Relaxed crystal structures

MgNiAs (Pnma), relaxed in r2SCAN+rVV10:
{"group": "Pnma", "cell": {"a": 6.434, "b": 3.975, "c": 6.951}, "sites": [["Mg", "4c", 0.0063, 0.25, 0.6905], ["Ni", "4c", 0.1539, 0.25, 0.065], ["As", "4c", 0.7809, 0.25, 0.1107]]}

SrPdAs (P63/mmc), relaxed in r2SCAN+rVV10:
{"group": "P6_3/mmc", "cell": {"a": 4.271, "c": 8.875}, "sites": [["Sr", "2a", 0, 0, 0], ["Pd", "2c", "1/3", "2/3", 0.25], ["As", "2d", "1/3", "2/3", 0.75]]}

CaNiAs (I41md), relaxed in r2SCAN+rVV10:
{"group": "I4_1md", "cell": {"a": 4.044, "c": 13.782}, "sites": [["Ca", "4a", 0, 0, 0], ["Ni", "4a", 0, 0, 0.4151], ["As", "4a", 0, 0, 0.5826]]}

CaPdAs (I41md), relaxed in r2SCAN+rVV10:
{"group": "I4_1md", "cell": {"a": 4.114, "c": 14.949}, "sites": [["Ca", "4a", 0, 0, 0], ["Pd", "4a", 0, 0, 0.4176], ["As", "4a", 0, 0, 0.5804]]}

NiZnAs (F-43m), relaxed in r2SCAN+rVV10:
{"group": "F-43m", "cell": {"a": 5.592}, "sites": [["Zn", "4b", 0.5, 0.5, 0.5], ["Ni", "4c", 0.25, 0.25, 0.25], ["As", "4a", 0, 0, 0]]}

CaPdAs (Pnma), relaxed in r2SCAN+rVV10:
{"group": "Pnma", "cell": {"a": 7.085, "b": 4.333, "c": 7.594}, "sites": [["Ca", "4c", 0.0038, 0.25, 0.699], ["Pd", "4c", 0.1778, 0.25, 0.0766], ["As", "4c", 0.7938, 0.25, 0.0983]]}

CaPdAs (I41md), relaxed in r2SCAN+rVV10:
{"group": "I4_1md", "cell": {"a": 4.156, "c": 44.193}, "sites": [["Ca", "4a", 0, 0, 0.5], ["Ca", "4a", 0, 0, 0.3334], ["Ca", "4a", 0, 0, 0.6664], ["Pd", "4a", 0, 0, 0.9727], ["Pd", "4a", 0, 0, 0.8055], ["Pd", "4a", 0, 0, 0.1388], ["As", "4a", 0, 0, 0.0275], ["As", "4a", 0, 0, 0.8606], ["As", "4a", 0, 0, 0.194]]}
